Relaxed point defects in YBiGeO5 (Pbca)

Each is one defect in a periodic cell, named by the atoms that it adds and removes. Nearby atoms may have rearranged, and its site needn't be the most stable one. Unless it was free, the lattice is the bulk crystal's, which may come from another functional.

O in place of one Ge atom (Bi16Ge15O81Y16, charge -6), relaxed in r2SCAN:
128
Lattice="-10.7029 0 0 0 0 -11.0656 0 -15.2741 0" pbc="T T T"
O -3.593 -13.48 -10.882
O -9.049 -13.352 -10.764
O -4.314 -5.67 -10.78
O -9.69 -5.617 -10.742
O -9.092 -8.527 -10.607
O -3.749 -8.475 -10.636
O -4.336 -1.009 -10.623
O -9.669 -1.002 -10.522
Ge -10.67 -9.074 -9.979
Ge -5.294 -9.106 -10.036
Ge -8.05 -1.46 -9.973
Ge -2.737 -1.441 -9.973
Bi -2.8 -11.808 -9.691
Y -5.257 -14.425 -9.587
Y -8.081 -6.78 -9.504
Y -2.716 -6.763 -9.498
Y -10.616 -14.49 -9.41
Bi -8.31 -11.602 -9.41
Bi -5.155 -3.997 -9.404
O -4.894 -10.69 -9.328
Bi -10.486 -3.902 -9.329
O -10.33 -10.589 -9.116
O -8.344 -3.001 -9.106
O -3.045 -3.001 -9.125
O -7.248 -0.282 -8.959
O -6.125 -8.006 -8.939
O -0.732 -7.856 -8.943
O -1.912 -0.317 -8.925
O -1.297 -12.968 -8.51
O -6.636 -12.896 -8.529
O -6.661 -5.356 -8.492
O -1.347 -5.244 -8.43
O -3.984 -12.953 -8.278
O -9.341 -12.933 -8.119
O -9.378 -5.255 -8.066
O -4.012 -5.287 -8.117
O -2.238 -10.497 -7.678
O -3.454 -7.906 -7.658
O -4.568 -0.301 -7.718
O -8.765 -7.914 -7.641
O -7.576 -10.616 -7.482
O -5.679 -2.97 -7.424
O -9.941 -0.217 -7.406
Bi -5.442 -11.582 -7.279
O -0.42 -2.919 -7.338
Y -2.656 -14.409 -7.066
Y -7.899 -14.327 -7.069
Y -5.423 -6.803 -7.099
Y -0.042 -6.787 -7.057
Bi -7.807 -3.909 -7.063
Bi -2.441 -3.879 -7.113
Bi -0.435 -11.654 -7.014
Ge -8.009 -9.125 -6.587
Ge -2.634 -9.101 -6.649
Ge -5.327 -1.413 -6.593
Ge -10.677 -1.397 -6.29
O -1.764 -0.952 -6.119
O -6.43 -8.555 -5.977
O -1.079 -8.545 -5.983
O -6.864 -0.814 -5.98
O -6.192 -13.243 -5.935
O -1.848 -12.741 -5.859
O -6.951 -5.69 -5.764
O -1.612 -5.652 -5.794
O -9.125 -2.418 -5.713
O -9.131 -9.656 -5.34
O -3.668 -9.669 -5.32
O -4.299 -1.98 -5.254
O -3.851 -14.522 -5.095
O -9.578 -6.735 -5.08
O -4.231 -6.732 -5.099
O -8.677 -13.977 -5.034
Ge -5.338 -13.823 -4.473
Ge -2.677 -6.159 -4.455
Ge -8.031 -6.159 -4.428
O -10.627 -1.07 -4.44
Bi -8.51 -11.917 -4.163
Y -8.265 -0.697 -4.091
Y -5.259 -8.54 -3.98
Bi -10.47 -3.392 -3.952
Bi -2.713 -11.432 -3.905
Y -10.566 -8.517 -3.942
Bi -5.14 -3.586 -3.913
Y -2.57 -0.735 -3.949
O -4.924 -12.264 -3.703
O -10.517 -12.086 -3.674
O -8.393 -4.616 -3.619
O -3.041 -4.608 -3.639
O -6.293 -14.865 -3.431
O -7.19 -7.298 -3.391
O -1.85 -7.294 -3.404
O -6.657 -9.929 -2.973
O -6.75 -2.3 -2.983
O -1.326 -9.899 -2.906
O -1.406 -2.336 -2.814
O -1.39 -14.704 -2.67
O -3.985 -9.946 -2.584
O -4.045 -2.318 -2.587
O -9.374 -9.84 -2.532
O -9.355 -2.323 -2.51
O -3.799 -14.826 -2.155
O -8.839 -15.018 -2.066
O -4.537 -7.277 -2.144
O -9.867 -7.215 -2.122
O -7.785 -12.331 -2.037
O -5.685 -4.59 -1.881
O -0.388 -4.573 -1.887
O -2.308 -12.197 -1.794
Bi -5.578 -11.253 -1.778
Bi -0.094 -11.251 -1.705
Bi -7.82 -3.638 -1.651
Y -7.945 -8.513 -1.603
Y -2.592 -8.478 -1.575
Bi -2.478 -3.66 -1.597
Y -5.486 -0.792 -1.637
Y -0.108 -0.762 -1.541
Ge -2.47 -13.942 -1.314
Ge -8.036 -13.815 -1.08
Ge -5.365 -6.154 -1.077
Ge -0.015 -6.103 -1.064
O -6.454 -14.319 -0.462
O -6.935 -6.677 -0.436
O -1.594 -6.653 -0.444
O -6.364 -9.556 -0.309
O -7.031 -1.938 -0.28
O -1.06 -14.346 -0.222
O -1.051 -9.514 -0.238
O -1.675 -1.967 -0.234

O in place of one Ge atom (Bi16Ge15O81Y16, charge +3, atomic moments summing to 0.9 μB), loosely relaxed in r2SCAN:
128
Lattice="-10.7029 0 0 0 0 -11.0656 0 -15.2741 0" pbc="T T T"
O -3.746 -13.21 -11.032
O -9.104 -13.276 -10.862
O -9.668 -5.694 -10.78
O -4.307 -5.699 -10.746
O -9.049 -8.612 -10.575
O -3.675 -8.626 -10.59
O -4.278 -0.904 -10.639
O -9.677 -0.939 -10.545
Ge -10.656 -9.132 -10.015
Ge -5.291 -9.101 -10.033
Ge -8.079 -1.469 -9.96
Ge -2.724 -1.437 -9.953
Y -10.688 -14.416 -9.481
Y -5.318 -14.442 -9.541
Bi -2.848 -11.654 -9.508
Y -8.074 -6.797 -9.481
Y -2.716 -6.795 -9.49
Bi -8.302 -11.645 -9.416
Bi -10.482 -3.991 -9.428
Bi -5.135 -3.969 -9.402
O -4.959 -10.676 -9.209
O -10.333 -10.645 -9.087
O -8.39 -3.023 -9.135
O -3.062 -2.968 -9.094
O -6.099 -7.971 -8.964
O -0.75 -7.953 -8.984
O -1.955 -0.207 -8.961
O -7.3 -0.269 -8.932
O -6.689 -5.306 -8.43
O -1.338 -5.305 -8.45
O -6.678 -12.996 -8.309
O -1.352 -12.967 -8.276
O -4.025 -12.946 -8.284
O -9.391 -12.924 -8.119
O -9.373 -5.321 -8.126
O -4.019 -5.276 -8.1
O -2.229 -10.506 -7.657
O -4.586 -0.322 -7.719
O -8.754 -7.959 -7.598
O -3.417 -7.904 -7.579
O -9.957 -0.253 -7.604
O -7.526 -10.603 -7.532
O -0.381 -2.976 -7.432
O -5.823 -2.93 -7.443
Bi -5.522 -11.558 -7.239
Y -8.042 -14.416 -7.109
Y -2.773 -14.373 -7.057
Bi -0.326 -11.528 -7.072
Y -5.383 -6.784 -7.085
Y -0.035 -6.824 -7.1
Bi -7.827 -4.007 -7.133
Bi -2.438 -3.998 -7.131
Ge -7.866 -9.109 -6.629
Ge -2.576 -9.1 -6.625
Ge -5.407 -1.405 -6.6
Ge -0.074 -1.436 -6.586
O -0.971 -8.673 -5.998
O -6.294 -8.609 -5.993
O -1.652 -0.829 -6.011
O -6.896 -0.697 -5.902
O -6.955 -5.704 -5.77
O -1.594 -5.739 -5.792
O -2.095 -12.378 -5.495
O -8.859 -9.753 -5.26
O -3.593 -9.723 -5.256
O -4.356 -2.019 -5.296
O -4.151 -14.473 -5.221
O -6.875 -12.855 -5.241
O -9.705 -1.933 -5.244
O -9.566 -6.794 -5.082
O -9.321 -14.47 -4.965
O -4.23 -6.746 -5.048
O -10.666 -14.319 -4.685
Ge -5.519 -13.761 -4.366
Ge -8.019 -6.202 -4.435
Ge -2.651 -6.191 -4.438
Y -2.847 -0.914 -4.057
Y -10.585 -8.465 -3.973
Y -5.228 -8.447 -3.972
Bi -8.187 -11.285 -3.869
Bi -2.862 -11.31 -3.94
Bi -10.497 -3.658 -3.879
Bi -5.135 -3.724 -3.905
Y -8.106 -0.922 -3.884
O -10.014 -12.118 -3.842
O -0.437 -15.136 -3.707
O -8.399 -4.673 -3.59
O -2.999 -4.635 -3.627
O -4.726 -12.363 -3.536
O -7.206 -7.391 -3.408
O -1.862 -7.394 -3.415
O -6.259 -14.903 -3.271
O -6.565 -10.183 -3.15
O -1.286 -10.105 -3.11
O -6.691 -2.382 -2.925
O -1.356 -2.268 -2.933
O -3.943 -10.036 -2.576
O -9.254 -9.902 -2.565
O -9.372 -2.386 -2.553
O -4.045 -2.349 -2.638
O -3.411 -15.023 -2.232
O -2.129 -12.426 -2.236
O -8.835 -15.027 -2.072
O -4.546 -7.375 -2.072
O -9.916 -7.303 -2.111
O -7.598 -12.33 -2.027
O -5.672 -4.647 -1.892
O -0.388 -4.596 -1.876
Bi -0.083 -11.372 -1.795
Bi -5.501 -11.37 -1.588
Bi -7.782 -3.7 -1.591
Bi -2.475 -3.613 -1.613
Y -2.561 -8.479 -1.524
Y -7.969 -8.396 -1.496
Y -5.418 -0.86 -1.545
Y -0.029 -0.896 -1.47
Ge -2.637 -13.835 -1.204
Ge -8.014 -13.838 -1.09
Ge -0.034 -6.152 -1.061
Ge -5.341 -6.184 -1.04
O -1.068 -14.319 -0.532
O -1.602 -6.72 -0.452
O -6.434 -14.295 -0.442
O -0.924 -9.665 -0.361
O -6.291 -9.581 -0.383
O -6.937 -6.677 -0.425
O -7.043 -1.919 -0.273
O -1.659 -1.941 -0.232

O in place of one Ge atom (Bi16Ge15O81Y16, charge +1, atomic moments summing to 0.9 μB), loosely relaxed in r2SCAN:
128
Lattice="-10.7029 0 0 0 0 -11.0656 0 -15.2741 0" pbc="T T T"
O -9.685 -5.672 -10.768
O -4.331 -5.704 -10.757
O -8.997 -13.414 -10.695
O -3.628 -13.366 -10.735
O -9.091 -8.594 -10.584
O -3.717 -8.602 -10.57
O -9.67 -1.019 -10.558
O -4.295 -0.951 -10.624
Ge -10.688 -9.096 -9.995
Ge -5.309 -9.103 -9.974
Ge -8.054 -1.506 -9.987
Ge -2.727 -1.517 -10.017
Y -5.319 -14.422 -9.554
Y -10.616 -14.498 -9.467
Y -8.088 -6.816 -9.499
Y -2.722 -6.808 -9.495
Bi -8.272 -11.64 -9.443
Bi -2.936 -11.581 -9.376
Bi -10.48 -3.99 -9.426
Bi -5.156 -4.026 -9.425
O -8.344 -3.063 -9.171
O -3.053 -3.064 -9.19
O -10.371 -10.623 -9.07
O -4.955 -10.645 -9.107
O -1.89 -0.397 -8.957
O -7.29 -0.293 -8.971
O -6.132 -7.966 -8.923
O -0.771 -7.937 -8.931
O -6.71 -12.937 -8.471
O -1.339 -5.3 -8.462
O -1.4 -13.112 -8.378
O -6.7 -5.336 -8.439
O -9.402 -12.861 -8.064
O -4.047 -12.94 -8.106
O -9.378 -5.318 -8.13
O -4.022 -5.317 -8.117
O -4.715 -0.349 -7.689
O -3.433 -7.951 -7.635
O -8.792 -7.938 -7.634
O -9.905 -0.313 -7.597
O -7.689 -10.649 -7.423
O -2.159 -10.623 -7.447
O -5.744 -3.066 -7.389
O -0.349 -3.028 -7.391
Y -2.795 -14.614 -7.154
Bi -2.462 -4.009 -7.158
Y -7.974 -14.442 -7.139
Bi -5.614 -11.653 -7.109
Y -5.399 -6.814 -7.073
Y -0.05 -6.802 -7.079
Bi -7.829 -4.03 -7.133
Bi -10.685 -11.248 -6.986
O -1.177 -13.09 -6.907
Ge -7.953 -9.075 -6.596
Ge -2.611 -9.098 -6.597
Ge -5.484 -1.495 -6.595
Ge -0.04 -1.475 -6.572
O -6.37 -8.596 -5.983
O -1.012 -8.615 -5.981
O -7.054 -0.948 -5.977
O -1.625 -0.923 -5.979
O -6.424 -13.391 -5.807
O -7.005 -5.711 -5.803
O -1.667 -5.717 -5.835
O -3.672 -9.595 -5.265
O -9.05 -9.546 -5.274
O -4.381 -1.914 -5.259
O -9.686 -1.935 -5.214
O -3.743 -14.348 -5.092
O -9.646 -6.662 -5.057
O -4.294 -6.678 -5.046
O -9.201 -14.323 -4.912
O -10.557 -14.2 -4.625
Ge -5.325 -13.81 -4.459
Ge -2.704 -6.161 -4.455
Ge -8.056 -6.17 -4.44
Y -5.282 -8.486 -3.955
Y -2.794 -0.877 -4.01
Bi -8.383 -11.301 -3.931
Bi -2.844 -11.27 -3.894
Y -10.633 -8.444 -3.93
Bi -10.475 -3.652 -3.889
Bi -5.132 -3.677 -3.911
Y -8.087 -0.904 -3.896
O -10.466 -11.885 -3.836
O -0.322 -15.089 -3.718
O -4.985 -12.247 -3.682
O -2.998 -4.564 -3.685
O -8.366 -4.6 -3.629
O -6.123 -14.982 -3.419
O -7.227 -7.311 -3.401
O -1.882 -7.286 -3.393
O -6.689 -9.945 -2.922
O -1.376 -9.892 -2.894
O -6.681 -2.36 -2.918
O -1.321 -2.258 -2.939
O -4.007 -9.98 -2.603
O -9.331 -9.867 -2.579
O -9.354 -2.37 -2.556
O -4.021 -2.324 -2.633
O -3.352 -14.98 -2.139
O -9.892 -7.263 -2.11
O -4.56 -7.338 -2.093
O -8.768 -15.027 -2.035
O -2.316 -12.256 -1.895
O -7.762 -12.246 -1.873
O -5.662 -4.618 -1.894
O -0.366 -4.579 -1.874
Bi -0.169 -11.305 -1.769
Bi -5.602 -11.279 -1.679
Bi -7.776 -3.69 -1.605
Bi -2.455 -3.631 -1.645
Y -5.396 -0.834 -1.564
Y -7.942 -8.463 -1.542
Y -2.605 -8.48 -1.532
Y -0.001 -0.881 -1.487
Ge -2.604 -13.802 -1.056
Ge -5.368 -6.179 -1.058
Ge -0.035 -6.147 -1.059
Ge -7.984 -13.805 -1.049
O -6.371 -14.301 -0.485
O -1.005 -14.348 -0.482
O -6.957 -6.665 -0.438
O -1.609 -6.682 -0.444
O -6.356 -9.595 -0.253
O -1.027 -9.612 -0.256
O -1.652 -1.965 -0.296
O -7.011 -1.928 -0.296

O in place of one Ge atom (Bi16Ge15O81Y16, charge -1, atomic moments summing to 0.9 μB), loosely relaxed in r2SCAN:
128
Lattice="-10.7029 0 0 0 0 -11.0656 0 -15.2741 0" pbc="T T T"
O -3.638 -13.429 -10.791
O -9.68 -5.656 -10.783
O -4.314 -5.694 -10.758
O -9.02 -13.402 -10.747
O -9.084 -8.556 -10.613
O -3.741 -8.567 -10.588
O -9.663 -1.024 -10.551
O -4.28 -0.981 -10.621
Ge -10.664 -9.105 -9.988
Ge -5.319 -9.106 -9.98
Ge -8.048 -1.507 -9.987
Ge -2.698 -1.474 -9.98
Y -10.641 -14.431 -9.485
Y -5.278 -14.434 -9.521
Bi -2.868 -11.628 -9.493
Y -8.092 -6.82 -9.507
Y -2.711 -6.813 -9.51
Bi -8.338 -11.622 -9.396
Bi -10.484 -3.998 -9.426
Bi -5.131 -4 -9.429
O -8.353 -3.069 -9.179
O -3.02 -3.031 -9.161
O -10.336 -10.636 -9.136
O -4.982 -10.642 -9.125
O -7.249 -0.339 -8.951
O -1.887 -0.311 -8.954
O -6.136 -7.946 -8.941
O -0.733 -7.901 -8.949
O -1.323 -12.941 -8.544
O -6.692 -5.314 -8.454
O -1.339 -5.297 -8.454
O -6.683 -12.975 -8.447
O -4.023 -12.934 -8.191
O -9.371 -12.992 -8.097
O -9.371 -5.316 -8.131
O -4.019 -5.292 -8.113
O -4.616 -0.32 -7.665
O -2.235 -10.522 -7.616
O -8.776 -7.934 -7.633
O -3.446 -7.898 -7.64
O -9.932 -0.283 -7.58
O -7.648 -10.659 -7.424
O -5.747 -3.016 -7.44
O -0.326 -3.031 -7.384
Bi -5.581 -11.634 -7.165
Bi -7.815 -4.013 -7.151
Y -7.942 -14.449 -7.145
Y -2.671 -14.369 -7.075
Y -5.41 -6.819 -7.086
Y -0.045 -6.823 -7.079
Bi -2.452 -4 -7.146
Bi -0.391 -11.678 -6.996
Ge -7.987 -9.111 -6.59
Ge -2.636 -9.087 -6.633
Ge -5.407 -1.471 -6.604
Ge -0.05 -1.466 -6.575
O -6.401 -8.583 -5.987
O -1.071 -8.568 -5.968
O -1.641 -0.93 -5.995
O -1.78 -12.799 -5.852
O -6.974 -0.944 -5.945
O -6.508 -13.348 -5.755
O -6.985 -5.685 -5.807
O -1.637 -5.69 -5.814
O -3.687 -9.648 -5.318
O -9.073 -9.546 -5.258
O -4.348 -2.025 -5.275
O -9.7 -1.897 -5.198
O -3.902 -14.509 -5.11
O -9.628 -6.659 -5.065
O -4.272 -6.694 -5.064
O -10.541 -14.511 -4.885
O -9.153 -14.289 -4.903
Ge -8.039 -6.171 -4.452
Ge -2.692 -6.166 -4.457
Ge -5.391 -13.821 -4.448
Bi -2.767 -11.361 -3.957
Y -5.26 -8.524 -3.971
Y -2.809 -0.893 -4.05
Bi -8.423 -11.343 -3.936
Y -10.633 -8.46 -3.938
Bi -10.465 -3.653 -3.893
Bi -5.13 -3.71 -3.904
Y -8.055 -0.901 -3.894
O -0.361 -14.939 -3.719
O -4.942 -12.287 -3.672
O -10.418 -12.025 -3.651
O -3.002 -4.578 -3.668
O -8.355 -4.6 -3.636
O -6.177 -14.961 -3.356
O -7.2 -7.299 -3.408
O -1.868 -7.28 -3.389
O -6.683 -9.955 -2.95
O -1.336 -9.902 -2.897
O -6.672 -2.365 -2.914
O -1.309 -2.247 -2.937
O -4.004 -9.951 -2.603
O -9.322 -9.869 -2.574
O -9.343 -2.371 -2.569
O -4.021 -2.332 -2.636
O -3.345 -15.006 -2.176
O -4.552 -7.305 -2.121
O -9.878 -7.244 -2.13
O -8.734 -15.077 -2.014
O -7.712 -12.285 -1.919
O -2.298 -12.261 -1.88
O -5.659 -4.6 -1.861
O -0.353 -4.565 -1.883
Bi -0.152 -11.292 -1.701
Bi -5.56 -11.249 -1.711
Y -7.931 -8.47 -1.563
Y -2.609 -8.498 -1.555
Bi -7.771 -3.701 -1.6
Bi -2.443 -3.613 -1.639
Y -10.678 -0.886 -1.478
Y -5.393 -0.834 -1.547
Ge -7.967 -13.813 -1.055
Ge -2.593 -13.828 -1.098
Ge -5.357 -6.178 -1.053
Ge -0.033 -6.145 -1.072
O -0.99 -14.375 -0.542
O -6.373 -14.334 -0.452
O -1.619 -6.641 -0.465
O -6.952 -6.653 -0.443
O -6.354 -9.569 -0.279
O -7 -1.956 -0.288
O -1.633 -1.953 -0.268
O -1.051 -9.524 -0.247

O in place of one Ge atom (Bi16Ge15O81Y16, charge -3, atomic moments summing to 0.9 μB), loosely relaxed in r2SCAN:
128
Lattice="-10.7029 0 0 0 0 -11.0656 0 -15.2741 0" pbc="T T T"
O -3.564 -13.477 -10.876
O -9.05 -13.372 -10.752
O -9.679 -5.676 -10.754
O -4.314 -5.675 -10.783
O -9.082 -8.567 -10.616
O -3.739 -8.526 -10.622
O -4.32 -1.023 -10.598
O -9.678 -1.025 -10.527
Ge -10.666 -9.119 -9.993
Ge -5.293 -9.126 -10.014
Ge -8.066 -1.496 -9.984
Ge -2.718 -1.466 -9.968
Y -5.22 -14.428 -9.591
Bi -2.798 -11.803 -9.64
Y -8.084 -6.827 -9.513
Y -2.713 -6.809 -9.519
Y -10.623 -14.47 -9.443
Bi -8.325 -11.629 -9.415
Bi -10.479 -3.973 -9.412
Bi -5.134 -3.988 -9.444
O -4.92 -10.691 -9.248
O -3.032 -3.057 -9.182
O -10.331 -10.638 -9.13
O -8.356 -3.053 -9.142
O -0.721 -7.895 -8.962
O -7.21 -0.34 -8.986
O -6.12 -7.988 -8.947
O -1.891 -0.397 -8.85
O -1.302 -12.996 -8.479
O -6.632 -12.949 -8.522
O -6.693 -5.325 -8.458
O -1.34 -5.29 -8.45
O -3.982 -12.974 -8.245
O -9.327 -12.981 -8.106
O -9.376 -5.295 -8.104
O -4.024 -5.308 -8.135
O -2.203 -10.516 -7.669
O -4.613 -0.308 -7.664
O -8.763 -7.932 -7.641
O -3.43 -7.91 -7.648
O -7.597 -10.648 -7.458
O -9.866 -0.293 -7.547
O -5.705 -3.025 -7.432
O -0.411 -2.963 -7.425
Y -7.856 -14.418 -7.199
Bi -5.492 -11.63 -7.248
Bi -2.475 -3.985 -7.156
Y -5.4 -6.835 -7.099
Y -0.048 -6.821 -7.081
Bi -7.789 -4.002 -7.136
Y -2.676 -14.389 -7.014
Bi -0.416 -11.673 -6.991
Ge -2.615 -9.119 -6.656
Ge -7.966 -9.121 -6.613
Ge -5.387 -1.463 -6.593
Ge -0.047 -1.434 -6.551
O -6.388 -8.586 -5.99
O -1.056 -8.571 -5.982
O -6.976 -0.953 -5.987
O -6.377 -13.307 -5.865
O -1.566 -0.833 -5.872
O -1.88 -12.705 -5.842
O -6.976 -5.71 -5.816
O -1.645 -5.687 -5.819
O -3.655 -9.669 -5.325
O -9.061 -9.556 -5.288
O -9.661 -2.029 -5.267
O -4.335 -1.99 -5.256
O -3.901 -14.49 -5.09
O -9.621 -6.682 -5.073
O -4.266 -6.724 -5.087
O -8.811 -14.108 -5.042
O -9.996 -14.697 -4.699
Ge -5.397 -13.804 -4.458
Ge -8.034 -6.179 -4.458
Ge -2.702 -6.17 -4.463
Bi -2.739 -11.421 -3.957
Bi -8.417 -11.343 -3.958
Y -5.24 -8.543 -3.977
Y -8.146 -0.814 -3.96
Y -10.626 -8.478 -3.948
Bi -10.499 -3.664 -3.895
Bi -5.136 -3.631 -3.906
Y -2.768 -0.737 -3.859
O -4.968 -12.243 -3.714
O -10.431 -11.985 -3.723
O -8.359 -4.607 -3.662
O -3.034 -4.603 -3.658
O -6.281 -14.907 -3.413
O -7.199 -7.312 -3.416
O -1.863 -7.286 -3.404
O -6.672 -9.957 -2.96
O -6.729 -2.324 -2.952
O -1.344 -2.34 -2.96
O -1.329 -9.899 -2.905
O -1.39 -14.787 -2.691
O -9.311 -9.861 -2.6
O -4.006 -9.941 -2.589
O -9.399 -2.339 -2.599
O -4.042 -2.32 -2.581
O -3.812 -14.83 -2.128
O -9.876 -7.255 -2.126
O -4.548 -7.28 -2.144
O -8.793 -15.023 -2.045
O -7.737 -12.256 -1.92
O -5.707 -4.583 -1.868
O -0.336 -4.579 -1.854
O -2.282 -12.238 -1.841
Bi -5.54 -11.273 -1.727
Bi -0.158 -11.324 -1.738
Y -7.923 -8.484 -1.573
Y -2.602 -8.504 -1.57
Bi -7.833 -3.652 -1.644
Bi -2.462 -3.625 -1.633
Y -5.493 -0.805 -1.57
Y -0.082 -0.78 -1.519
Ge -2.464 -13.961 -1.31
Ge -8.011 -13.79 -1.066
Ge -5.367 -6.156 -1.077
Ge -0.02 -6.153 -1.057
O -1.609 -6.66 -0.463
O -6.435 -14.32 -0.445
O -6.944 -6.671 -0.442
O -6.343 -9.565 -0.309
O -1.04 -9.541 -0.261
O -7.045 -1.976 -0.29
O -1.693 -1.938 -0.287
O -1.056 -14.36 -0.238

O in place of one Ge atom (Bi16Ge15O81Y16, charge -5, atomic moments summing to 0.9 μB), loosely relaxed in r2SCAN:
128
Lattice="-10.7029 0 0 0 0 -11.0656 0 -15.2741 0" pbc="T T T"
O -3.574 -13.504 -10.886
O -9.044 -13.356 -10.754
O -4.319 -5.654 -10.772
O -9.695 -5.608 -10.75
O -9.099 -8.52 -10.615
O -3.749 -8.46 -10.638
O -4.338 -1.019 -10.614
O -9.678 -1.017 -10.504
Ge -10.674 -9.075 -9.979
Ge -5.294 -9.095 -10.043
Ge -8.054 -1.456 -9.953
Ge -2.735 -1.44 -9.968
Bi -2.806 -11.813 -9.701
Y -5.258 -14.42 -9.577
Y -8.087 -6.795 -9.513
Y -2.718 -6.763 -9.5
Y -10.615 -14.475 -9.417
Bi -8.31 -11.599 -9.405
Bi -5.141 -3.971 -9.408
O -4.899 -10.678 -9.334
Bi -10.491 -3.911 -9.349
O -10.332 -10.582 -9.108
O -8.348 -3.016 -9.114
O -3.054 -3 -9.119
O -6.114 -7.969 -8.956
O -0.733 -7.847 -8.953
O -7.247 -0.281 -8.943
O -1.897 -0.335 -8.909
O -1.303 -12.965 -8.515
O -6.64 -12.891 -8.526
O -6.688 -5.321 -8.459
O -1.347 -5.241 -8.43
O -3.99 -12.952 -8.284
O -9.346 -12.925 -8.111
O -9.381 -5.258 -8.078
O -4.025 -5.273 -8.107
O -2.246 -10.483 -7.704
O -3.451 -7.885 -7.651
O -4.561 -0.318 -7.718
O -8.763 -7.906 -7.643
O -7.565 -10.603 -7.487
O -5.738 -2.966 -7.428
O -9.921 -0.228 -7.438
Bi -5.442 -11.57 -7.286
O -0.405 -2.925 -7.326
Y -2.663 -14.395 -7.055
Y -7.899 -14.304 -7.055
Y -5.422 -6.807 -7.094
Y -0.046 -6.8 -7.065
Bi -7.802 -3.95 -7.105
Bi -2.451 -3.908 -7.11
Bi -0.443 -11.644 -7.023
Ge -2.636 -9.099 -6.659
Ge -8.008 -9.119 -6.59
Ge -5.341 -1.415 -6.593
Ge -0.011 -1.39 -6.371
O -1.077 -8.553 -5.989
O -6.434 -8.535 -5.979
O -1.743 -0.916 -6.047
O -6.859 -0.794 -5.961
O -6.191 -13.22 -5.931
O -1.886 -12.713 -5.867
O -6.973 -5.651 -5.772
O -1.627 -5.662 -5.8
O -9.119 -2.405 -5.647
O -3.668 -9.66 -5.327
O -9.129 -9.648 -5.345
O -4.309 -2.018 -5.273
O -3.877 -14.542 -5.105
O -9.589 -6.718 -5.08
O -4.255 -6.717 -5.095
O -8.654 -13.969 -5.011
O -10.437 -1.127 -4.553
Ge -5.339 -13.801 -4.473
Ge -2.693 -6.162 -4.458
Ge -8.036 -6.161 -4.428
Bi -8.526 -11.888 -4.153
Y -8.19 -0.668 -4.05
Y -5.257 -8.546 -3.976
Bi -2.695 -11.429 -3.911
Y -10.571 -8.524 -3.947
Bi -5.161 -3.609 -3.906
Bi -10.463 -3.512 -3.89
Y -2.694 -0.758 -3.9
O -4.898 -12.261 -3.692
O -10.536 -12.081 -3.684
O -3.05 -4.602 -3.654
O -8.395 -4.635 -3.583
O -6.26 -14.853 -3.408
O -7.183 -7.295 -3.403
O -1.859 -7.292 -3.411
O -6.658 -9.937 -2.981
O -6.739 -2.296 -2.958
O -1.324 -9.887 -2.894
O -1.387 -2.35 -2.867
O -1.37 -14.783 -2.706
O -3.984 -9.94 -2.579
O -4.049 -2.315 -2.595
O -9.368 -9.848 -2.548
O -9.365 -2.349 -2.508
O -3.786 -14.841 -2.152
O -4.54 -7.264 -2.144
O -9.865 -7.216 -2.131
O -8.819 -15.043 -2.038
O -7.787 -12.332 -2.034
O -5.675 -4.573 -1.864
O -0.384 -4.585 -1.907
O -2.285 -12.224 -1.815
Bi -5.574 -11.25 -1.776
Bi -0.095 -11.254 -1.711
Y -7.947 -8.518 -1.616
Y -2.598 -8.476 -1.575
Bi -2.488 -3.653 -1.62
Bi -7.811 -3.626 -1.618
Y -5.489 -0.786 -1.604
Y -0.099 -0.793 -1.528
Ge -2.454 -13.956 -1.322
Ge -8.032 -13.812 -1.072
Ge -5.366 -6.148 -1.071
Ge -0.015 -6.116 -1.068
O -6.448 -14.311 -0.451
O -1.601 -6.637 -0.454
O -6.944 -6.66 -0.441
O -6.365 -9.54 -0.315
O -7.029 -1.932 -0.259
O -1.045 -14.367 -0.244
O -1.055 -9.515 -0.239
O -1.688 -1.975 -0.243
